Relaxed structures: YZrBi

In YZrBi, one Bi atom in 10 was replaced by Sn, Sb or Pb. All runs used one cell of 30 atoms, in which the atoms and the lattice relaxed.

YZrBi (I4/mmm), relaxed in r2SCAN+rVV10:
{"group": "I4/mmm", "cell": {"a": 4.314, "c": 16.915}, "sites": [["Bi", "4e", 0, 0, 0.3659], ["Y", "4e", 0, 0, 0.1762], ["Zr", "4c", 0, 0.5, 0]]}

Sn substituting for Bi in YZrBi (I4/mmm), 1 in 10, relaxed in r2SCAN:
{"group": "I4", "cell": {"a": 9.69, "c": 16.946}, "sites": [["Bi", "2a", 0, 0, 0.5661], ["Bi", "8c", 0.0978, 0.6995, 0.3344], ["Bi", "8c", 0.0998, 0.7, 0.0659], ["Sn", "2a", 0, 0, 0.8317], ["Y", "2a", 0, 0, 0.0214], ["Y", "2a", 0, 0, 0.3755], ["Y", "8c", 0.0992, 0.7053, 0.8749], ["Y", "8c", 0.1, 0.7, 0.5246], ["Zr", "4b", 0, 0.5, 0.2001], ["Zr", "8c", 0.0988, 0.1991, 0.7013], ["Zr", "8c", 0.1009, 0.1994, 0.2001]]}

Sn substituting for Bi in YZrBi (I4/mmm), 1 in 10, relaxed in PBEsol:
{"group": "I4", "cell": {"a": 9.552, "c": 16.755}, "sites": [["Bi", "2a", 0, 0, 0.566], ["Bi", "8c", 0.0981, 0.6994, 0.3345], ["Bi", "8c", 0.0999, 0.7001, 0.0658], ["Sn", "2a", 0, 0, 0.8318], ["Y", "2a", 0, 0, 0.0208], ["Y", "2a", 0, 0, 0.3762], ["Y", "8c", 0.0993, 0.7049, 0.8757], ["Y", "8c", 0.0999, 0.6999, 0.5239], ["Zr", "4b", 0, 0.5, 0.2001], ["Zr", "8c", 0.099, 0.1991, 0.7011], ["Zr", "8c", 0.1006, 0.1996, 0.2002]]}

Sn substituting for Bi in YZrBi (I4/mmm), 1 in 10, relaxed in r2SCAN+rVV10:
{"group": "I4", "cell": {"a": 9.643, "c": 16.89}, "sites": [["Bi", "2a", 0, 0, 0.566], ["Bi", "8c", 0.0979, 0.6995, 0.3345], ["Bi", "8c", 0.0998, 0.7, 0.0658], ["Sn", "2a", 0, 0, 0.8319], ["Y", "2a", 0, 0, 0.0212], ["Y", "2a", 0, 0, 0.3758], ["Y", "8c", 0.0993, 0.705, 0.8753], ["Y", "8c", 0.1, 0.7, 0.5242], ["Zr", "4b", 0, 0.5, 0.2001], ["Zr", "8c", 0.0988, 0.1991, 0.7012], ["Zr", "8c", 0.1009, 0.1995, 0.2001]]}

Sb substituting for Bi in YZrBi (I4/mmm), 1 in 10, relaxed in r2SCAN:
{"group": "I4", "cell": {"a": 9.678, "c": 16.942}, "sites": [["Bi", "2a", 0, 0, 0.5658], ["Bi", "8c", 0.098, 0.6993, 0.3344], ["Bi", "8c", 0.0999, 0.7001, 0.0661], ["Sb", "2a", 0, 0, 0.8312], ["Y", "2a", 0, 0, 0.021], ["Y", "2a", 0, 0, 0.3757], ["Y", "8c", 0.0992, 0.7051, 0.8754], ["Y", "8c", 0.1003, 0.6998, 0.5243], ["Zr", "4b", 0, 0.5, 0.2002], ["Zr", "8c", 0.0991, 0.1993, 0.701], ["Zr", "8c", 0.1009, 0.1995, 0.2002]]}

Sb substituting for Bi in YZrBi (I4/mmm), 1 in 10, relaxed in PBEsol:
{"group": "I4", "cell": {"a": 9.546, "c": 16.732}, "sites": [["Bi", "2a", 0, 0, 0.5657], ["Bi", "8c", 0.0979, 0.6993, 0.3347], ["Bi", "8c", 0.0999, 0.7003, 0.0658], ["Sb", "2a", 0, 0, 0.8315], ["Y", "2a", 0, 0, 0.0204], ["Y", "2a", 0, 0, 0.3762], ["Y", "8c", 0.0992, 0.705, 0.8758], ["Y", "8c", 0.1001, 0.6998, 0.5239], ["Zr", "4b", 0, 0.5, 0.2001], ["Zr", "8c", 0.0992, 0.1993, 0.701], ["Zr", "8c", 0.1008, 0.1995, 0.2002]]}

Sb substituting for Bi in YZrBi (I4/mmm), 1 in 10, relaxed in r2SCAN+rVV10:
{"group": "I4", "cell": {"a": 9.633, "c": 16.884}, "sites": [["Bi", "2a", 0, 0, 0.5657], ["Bi", "8c", 0.098, 0.6993, 0.3345], ["Bi", "8c", 0.0999, 0.7001, 0.066], ["Sb", "2a", 0, 0, 0.8314], ["Y", "2a", 0, 0, 0.0208], ["Y", "2a", 0, 0, 0.376], ["Y", "8c", 0.0993, 0.7049, 0.8758], ["Y", "8c", 0.1002, 0.6998, 0.524], ["Zr", "4b", 0, 0.5, 0.2002], ["Zr", "8c", 0.0991, 0.1993, 0.701], ["Zr", "8c", 0.1009, 0.1995, 0.2002]]}

Pb substituting for Bi in YZrBi (I4/mmm), 1 in 10, relaxed in r2SCAN:
{"group": "I4", "cell": {"a": 9.695, "c": 16.966}, "sites": [["Bi", "2a", 0, 0, 0.5662], ["Bi", "8c", 0.099, 0.6999, 0.3342], ["Bi", "8c", 0.0999, 0.6999, 0.0659], ["Pb", "2a", 0, 0, 0.8341], ["Y", "2a", 0, 0, 0.0233], ["Y", "2a", 0, 0, 0.3756], ["Y", "8c", 0.0997, 0.7023, 0.8752], ["Y", "8c", 0.0998, 0.7001, 0.5245], ["Zr", "4b", 0, 0.5, 0.2], ["Zr", "8c", 0.0994, 0.1996, 0.7005], ["Zr", "8c", 0.1004, 0.1998, 0.2]]}

Pb substituting for Bi in YZrBi (I4/mmm), 1 in 10, relaxed in PBEsol:
{"group": "I4", "cell": {"a": 9.559, "c": 16.774}, "sites": [["Bi", "2a", 0, 0, 0.566], ["Bi", "8c", 0.0993, 0.6998, 0.3343], ["Bi", "8c", 0.1, 0.7, 0.0658], ["Pb", "2a", 0, 0, 0.8341], ["Y", "2a", 0, 0, 0.0228], ["Y", "2a", 0, 0, 0.3763], ["Y", "8c", 0.0997, 0.7018, 0.876], ["Y", "8c", 0.0998, 0.7, 0.5238], ["Zr", "4b", 0, 0.5, 0.2], ["Zr", "8c", 0.0995, 0.1995, 0.7004], ["Zr", "8c", 0.1003, 0.1999, 0.2]]}

Pb substituting for Bi in YZrBi (I4/mmm), 1 in 10, relaxed in r2SCAN+rVV10:
{"group": "I4", "cell": {"a": 9.648, "c": 16.909}, "sites": [["Bi", "2a", 0, 0, 0.5661], ["Bi", "8c", 0.0991, 0.6998, 0.3343], ["Bi", "8c", 0.0999, 0.6999, 0.0658], ["Pb", "2a", 0, 0, 0.8342], ["Y", "2a", 0, 0, 0.023], ["Y", "2a", 0, 0, 0.3759], ["Y", "8c", 0.0997, 0.7022, 0.8756], ["Y", "8c", 0.0998, 0.7001, 0.5241], ["Zr", "4b", 0, 0.5, 0.2], ["Zr", "8c", 0.0994, 0.1995, 0.7005], ["Zr", "8c", 0.1005, 0.1998, 0.2]]}
